Relaxed structures: P21 HfZrO4(001) [ferroelectric hafnia (100)] on P4/mmm K2PdCl4(001)

2 cells of HfZrO4(001) on 1 of K2PdCl4(001), with [110] along [100]; the film is strained by −1.7% and −2.1% in the plane and +1.7% along its normal. The learned potential PET-MAD placed the film on the substrate, for up to three pairs of terminations. DFT then relaxed up to 6 Å on each side of the interface, with the rest of the substrate held and the rest of the film rigid, and the same atoms of each slab alone.

The interface (20 Cl, 16 Hf, 10 K, 64 O, 5 Pd and 16 Zr atoms), relaxed in r2SCAN+rVV10:
131
Lattice="7.0043 0 0 0 7.0043 0 0 0 56" pbc="T T F"
K 0.012 3.504 6.81
Cl 1.639 1.634 8.514
Cl 5.358 1.631 8.493
Cl 1.641 5.364 8.521
Cl 5.36 5.363 8.508
Pd 7.002 7.001 8.55
K 3.504 0.002 10.474
K 7.001 3.503 10.58
Pd 0 0 12.546
Cl 1.637 1.637 12.546
Cl 5.367 1.637 12.546
Cl 1.637 5.367 12.546
Cl 5.367 5.367 12.546
K 3.502 0 14.552
K 0 3.502 14.552
Pd 0 0 16.558
Cl 1.637 1.637 16.558
Cl 5.367 1.637 16.558
Cl 1.637 5.367 16.558
Cl 5.367 5.367 16.558
K 3.502 0 18.563
K 0 3.502 18.563
Pd 0 0 20.569
Cl 1.637 1.637 20.569
Cl 5.367 1.637 20.569
Cl 1.637 5.367 20.569
Cl 5.367 5.367 20.569
K 3.509 6.997 22.541
K 0.014 3.526 22.642
Pd 0.023 0.009 24.608
Cl 1.622 1.684 24.616
Cl 5.405 1.658 24.559
Cl 1.648 5.363 24.623
Cl 5.425 5.342 24.68
K 3.529 0.051 26.148
O 5.236 3.332 28.296
O 1.804 6.98 28.285
O 1.596 3.586 28.483
O 4.989 6.967 28.488
Hf 1.665 1.724 29.198
Hf 5.19 5.073 29.21
Hf 5.185 1.701 29.445
Hf 1.71 5.318 29.432
O 3.334 2.087 30.123
O 6.844 5.617 30.088
O 0.05 1.752 30.372
O 3.567 5.255 30.381
O 5.302 3.512 30.897
O 1.793 7.003 30.914
O 5.074 0.486 31.295
O 1.566 3.979 31.271
Zr 3.497 3.466 31.869
Zr 7.003 6.962 31.877
Zr 6.895 3.372 32.191
Zr 3.388 6.878 32.192
O 2.802 1.81 32.764
O 6.308 5.305 32.759
O 6.825 1.534 33.232
O 3.319 5.037 33.232
O 5.056 3.273 33.516
O 1.553 6.776 33.521
O 4.549 0.071 34.019
O 1.047 3.573 34.019
Hf 1.638 1.604 34.536
Hf 5.14 5.106 34.536
Hf 5.274 1.735 34.886
Hf 1.772 5.237 34.886
O 3.306 2.326 35.403
O 6.808 5.828 35.403
O 0.11 1.808 35.943
O 3.612 5.31 35.943
O 1.864 0.058 36.12
O 5.366 3.56 36.12
O 5.064 0.597 36.676
O 1.562 4.099 36.676
Zr 3.535 3.476 37.206
Zr 0.033 6.978 37.206
Zr 6.908 3.351 37.55
Zr 3.406 6.853 37.55
O 2.778 1.824 38.08
O 6.28 5.326 38.08
O 6.821 1.519 38.634
O 3.318 5.021 38.634
O 5.07 3.271 38.814
O 1.568 6.773 38.814
O 4.55 0.072 39.354
O 1.048 3.574 39.354
Hf 1.639 1.605 39.871
Hf 5.141 5.107 39.871
Hf 5.275 1.736 40.22
Hf 1.773 5.238 40.22
O 3.307 2.327 40.737
O 6.809 5.829 40.737
O 0.11 1.809 41.277
O 3.612 5.311 41.277
O 1.865 0.059 41.455
O 5.367 3.561 41.455
O 5.065 0.598 42.011
O 1.563 4.1 42.011
Zr 3.536 3.477 42.541
Zr 0.034 6.979 42.541
Zr 6.909 3.352 42.885
Zr 3.407 6.854 42.885
O 2.778 1.825 43.415
O 6.28 5.327 43.415
O 6.82 1.53 43.921
O 3.318 5.032 43.921
O 5.076 3.286 44.221
O 1.573 6.788 44.221
O 4.611 0.06 44.659
O 1.109 3.562 44.659
Hf 1.634 1.629 45.228
Hf 5.136 5.131 45.228
Hf 5.255 1.724 45.558
Hf 1.752 5.226 45.558
O 3.321 2.161 46.162
O 6.824 5.663 46.162
O 0.058 1.783 46.513
O 3.56 5.285 46.513
O 1.787 0.004 47.006
O 5.289 3.506 47.006
O 5.112 0.382 47.303
O 1.61 3.884 47.303
Zr 6.956 0.001 48.001
Zr 3.454 3.503 48.001
Zr 6.929 3.402 48.185
Zr 3.427 6.904 48.185
O 3.313 1.769 48.976
O 6.815 5.272 48.976
O 7.003 1.679 49.155
O 3.501 5.181 49.155

The strained slab of P21 HfZrO4(001) [ferroelectric hafnia (100)] alone (16 Hf, 64 O and 16 Zr atoms), relaxed in r2SCAN+rVV10:
96
Lattice="7.0043 0 0 0 7.0043 0 0 0 34.56" pbc="T T F"
O 5.236 3.415 6.847
O 1.734 6.918 6.847
O 5.059 0.022 7.048
O 1.557 3.525 7.048
Hf 1.67 1.649 7.782
Hf 5.172 5.15 7.783
Hf 5.19 1.762 7.998
Hf 1.688 5.265 7.998
O 3.337 2.095 8.681
O 6.84 5.597 8.681
O 0.044 1.764 8.943
O 3.546 5.266 8.944
O 1.788 0.015 9.466
O 5.29 3.517 9.466
O 5.067 0.479 9.843
O 1.565 3.98 9.842
Zr 3.492 3.471 10.438
Zr 6.994 6.973 10.438
Zr 6.885 3.385 10.754
Zr 3.383 6.887 10.754
O 2.798 1.815 11.328
O 6.301 5.317 11.328
O 6.815 1.545 11.794
O 3.313 5.047 11.794
O 5.047 3.283 12.082
O 1.545 6.785 12.082
O 4.541 0.081 12.583
O 1.039 3.583 12.583
Hf 1.63 1.614 13.1
Hf 5.132 5.116 13.1
Hf 5.266 1.744 13.45
Hf 1.764 5.247 13.45
O 3.298 2.336 13.967
O 6.8 5.838 13.967
O 0.101 1.818 14.506
O 3.603 5.32 14.506
O 1.856 0.068 14.684
O 5.358 3.57 14.684
O 5.056 0.607 15.24
O 1.554 4.109 15.24
Zr 3.527 3.486 15.77
Zr 0.025 6.988 15.77
Zr 6.9 3.361 16.114
Zr 3.398 6.863 16.114
O 2.769 1.834 16.644
O 6.271 5.336 16.644
O 6.812 1.528 17.198
O 3.31 5.031 17.198
O 5.062 3.281 17.378
O 1.56 6.783 17.378
O 4.541 0.082 17.918
O 1.039 3.584 17.918
Hf 1.63 1.615 18.435
Hf 5.132 5.117 18.435
Hf 5.266 1.745 18.785
Hf 1.764 5.247 18.785
O 3.298 2.337 19.301
O 6.801 5.839 19.301
O 0.102 1.819 19.841
O 3.604 5.321 19.841
O 1.857 0.068 20.019
O 5.359 3.571 20.019
O 5.057 0.607 20.575
O 1.555 4.11 20.575
Zr 3.527 3.487 21.105
Zr 0.025 6.989 21.105
Zr 6.901 3.361 21.449
Zr 3.399 6.863 21.449
O 2.77 1.834 21.979
O 6.272 5.337 21.979
O 6.811 1.539 22.485
O 3.309 5.041 22.485
O 5.067 3.296 22.785
O 1.565 6.798 22.785
O 4.603 0.07 23.223
O 1.1 3.572 23.223
Hf 1.626 1.639 23.792
Hf 5.128 5.141 23.792
Hf 5.246 1.734 24.122
Hf 1.744 5.236 24.122
O 3.313 2.17 24.726
O 6.815 5.672 24.726
O 0.05 1.793 25.076
O 3.552 5.295 25.076
O 1.778 0.014 25.57
O 5.281 3.516 25.57
O 5.104 0.392 25.867
O 1.602 3.894 25.867
Zr 6.947 0.011 26.565
Zr 3.445 3.513 26.565
Zr 6.92 3.411 26.749
Zr 3.418 6.914 26.749
O 3.304 1.779 27.54
O 6.807 5.281 27.54
O 6.994 1.689 27.719
O 3.492 5.191 27.719

The interface (20 Cl, 16 Hf, 10 K, 64 O, 5 Pd and 16 Zr atoms), relaxed in r2SCAN+rVV10:
131
Lattice="7.0043 0 0 0 7.0043 0 0 0 56" pbc="T T F"
K 0.012 3.504 6.811
Cl 1.639 1.634 8.515
Cl 5.358 1.631 8.494
Cl 1.641 5.364 8.522
Cl 5.36 5.363 8.509
Pd 7.002 7.001 8.551
K 3.504 0.002 10.475
K 7.001 3.503 10.581
Pd 0 0 12.548
Cl 1.637 1.637 12.548
Cl 5.367 1.637 12.548
Cl 1.637 5.367 12.548
Cl 5.367 5.367 12.548
K 3.502 0 14.553
K 0 3.502 14.553
Pd 0 0 16.559
Cl 1.637 1.637 16.559
Cl 5.367 1.637 16.559
Cl 1.637 5.367 16.559
Cl 5.367 5.367 16.559
K 3.502 0 18.564
K 0 3.502 18.564
Pd 0 0 20.57
Cl 1.637 1.637 20.57
Cl 5.367 1.637 20.57
Cl 1.637 5.367 20.57
Cl 5.367 5.367 20.57
K 3.505 6.989 22.542
K 6.914 3.518 22.647
Cl 1.542 1.653 24.477
Cl 1.573 5.343 24.547
Pd 6.95 6.989 24.611
Cl 5.324 1.631 24.651
Cl 5.356 5.321 24.809
K 3.327 0.051 26.153
O 3.136 1.877 28.261
O 6.625 1.522 28.362
O 0.928 4.33 28.559
O 4.307 6.147 28.638
Zr 4.836 1.243 29.128
Zr 1.366 2.114 29.169
Zr 6.154 5.161 29.33
Zr 2.53 5.287 29.568
O 1.704 0.099 29.834
O 5.133 3.635 29.853
O 2.351 3.4 30.589
O 5.802 6.782 30.609
O 0.614 5.149 30.923
O 4.119 1.585 30.98
O 0.321 1.948 31.143
O 3.556 5.416 31.344
Hf 0.673 0.016 31.797
Hf 4.172 3.408 31.833
Hf 0.864 3.573 32.24
Hf 4.355 0.035 32.262
O 2.35 0.6 32.733
O 5.853 4.107 32.679
O 6.208 0.143 33.255
O 2.697 3.619 33.269
O 4.415 1.854 33.502
O 0.905 5.346 33.51
O 0.623 2.398 34.012
O 4.125 5.9 34.012
Zr 2.596 1.775 34.542
Zr 6.098 5.277 34.542
Zr 5.969 1.65 34.886
Zr 2.467 5.152 34.886
O 1.838 0.123 35.416
O 5.34 3.625 35.416
O 2.379 3.32 35.97
O 5.881 6.822 35.97
O 4.131 1.57 36.15
O 0.628 5.072 36.15
O 0.108 1.873 36.69
O 3.61 5.375 36.69
Hf 4.201 3.406 37.207
Hf 0.699 6.908 37.207
Hf 4.335 0.035 37.556
Hf 0.833 3.537 37.556
O 2.367 0.626 38.073
O 5.869 4.128 38.073
O 6.175 0.108 38.613
O 2.673 3.61 38.613
O 4.428 1.86 38.791
O 0.926 5.362 38.791
O 0.623 2.399 39.347
O 4.126 5.901 39.347
Zr 2.596 1.776 39.877
Zr 6.098 5.278 39.877
Zr 5.97 1.651 40.221
Zr 2.468 5.153 40.221
O 1.839 0.124 40.751
O 5.341 3.626 40.751
O 2.38 3.321 41.305
O 5.882 6.823 41.305
O 4.131 1.571 41.485
O 0.629 5.073 41.485
O 0.109 1.874 42.024
O 3.611 5.376 42.024
Hf 4.202 3.407 42.542
Hf 0.7 6.909 42.542
Hf 4.336 0.035 42.891
Hf 0.834 3.538 42.891
O 2.368 0.627 43.408
O 5.87 4.129 43.408
O 6.166 0.119 43.91
O 2.664 3.621 43.91
O 4.406 1.857 44.195
O 0.904 5.359 44.195
O 0.634 2.361 44.661
O 4.136 5.863 44.661
Zr 2.568 1.784 45.239
Zr 6.07 5.286 45.239
Zr 5.98 1.672 45.55
Zr 2.478 5.174 45.55
O 1.982 0.097 46.157
O 5.484 3.599 46.157
O 2.431 3.377 46.527
O 5.933 6.879 46.527
O 4.182 1.627 47.043
O 0.68 5.129 47.043
O 0.344 1.828 47.315
O 3.846 5.33 47.315
Hf 4.188 3.479 47.994
Hf 0.686 6.981 47.994
Hf 4.295 0 48.208
Hf 0.793 3.502 48.208
O 2.427 0.103 48.959
O 5.929 3.605 48.959
O 2.531 3.431 49.148
O 6.033 6.933 49.148

The strained slab of P21 HfZrO4(001) [ferroelectric hafnia (100)] alone (16 Hf, 64 O and 16 Zr atoms), relaxed in r2SCAN+rVV10:
96
Lattice="7.0043 0 0 0 7.0043 0 0 0 34.56" pbc="T T F"
O 6.462 5.456 6.843
O 2.933 5.023 6.928
O 4.266 0.834 7.129
O 0.681 2.625 7.224
Zr 1.121 4.698 7.654
Zr 4.694 5.6 7.766
Zr 2.514 1.665 7.959
Zr 5.894 1.772 8.139
O 1.492 0.137 8.449
O 5.075 3.601 8.405
O 2.176 3.28 9.216
O 5.711 6.897 9.165
O 4.008 1.648 9.509
O 0.477 5.07 9.533
O 3.696 5.444 9.734
O 6.924 1.912 9.916
Hf 4.053 3.513 10.39
Hf 0.545 6.896 10.398
Hf 4.246 0.068 10.825
Hf 0.732 3.534 10.838
O 2.225 0.603 11.253
O 5.731 4.102 11.315
O 6.079 0.112 11.847
O 2.586 3.642 11.844
O 4.286 1.841 12.09
O 0.794 5.352 12.071
O 0.502 2.393 12.59
O 4.004 5.896 12.59
Zr 2.475 1.77 13.12
Zr 5.977 5.272 13.12
Zr 5.848 1.645 13.464
Zr 2.346 5.147 13.464
O 1.717 0.118 13.994
O 5.219 3.62 13.994
O 2.258 3.315 14.549
O 5.76 6.817 14.549
O 4.01 1.565 14.729
O 0.508 5.068 14.729
O 6.992 1.868 15.268
O 3.49 5.37 15.268
Hf 4.08 3.401 15.786
Hf 0.578 6.903 15.786
Hf 4.214 0.03 16.135
Hf 0.712 3.532 16.135
O 2.247 0.621 16.652
O 5.749 4.123 16.652
O 6.054 0.103 17.192
O 2.552 3.605 17.192
O 4.307 1.855 17.369
O 0.805 5.357 17.369
O 0.503 2.394 17.925
O 4.005 5.896 17.925
Zr 2.476 1.771 18.455
Zr 5.978 5.273 18.455
Zr 5.849 1.646 18.799
Zr 2.347 5.148 18.799
O 1.718 0.119 19.329
O 5.22 3.621 19.329
O 2.259 3.316 19.884
O 5.761 6.818 19.884
O 4.011 1.566 20.063
O 0.508 5.068 20.063
O 6.992 1.869 20.603
O 3.49 5.371 20.603
Hf 4.081 3.402 21.12
Hf 0.579 6.904 21.12
Hf 4.215 0.031 21.47
Hf 0.713 3.533 21.47
O 2.247 0.622 21.986
O 5.749 4.124 21.986
O 6.045 0.114 22.488
O 2.543 3.616 22.488
O 4.286 1.852 22.774
O 0.783 5.354 22.774
O 0.513 2.356 23.24
O 4.015 5.858 23.24
Zr 2.447 1.779 23.817
Zr 5.949 5.281 23.817
Zr 5.859 1.667 24.129
Zr 2.357 5.169 24.129
O 1.862 0.092 24.736
O 5.364 3.594 24.736
O 2.31 3.372 25.106
O 5.812 6.874 25.106
O 4.061 1.622 25.621
O 0.559 5.124 25.621
O 0.223 1.823 25.893
O 3.725 5.325 25.893
Hf 4.067 3.475 26.572
Hf 0.565 6.977 26.572
Hf 0.672 3.497 26.786
Hf 4.174 6.999 26.786
O 2.306 0.099 27.537
O 5.808 3.601 27.537
O 2.41 3.426 27.726
O 5.912 6.928 27.726
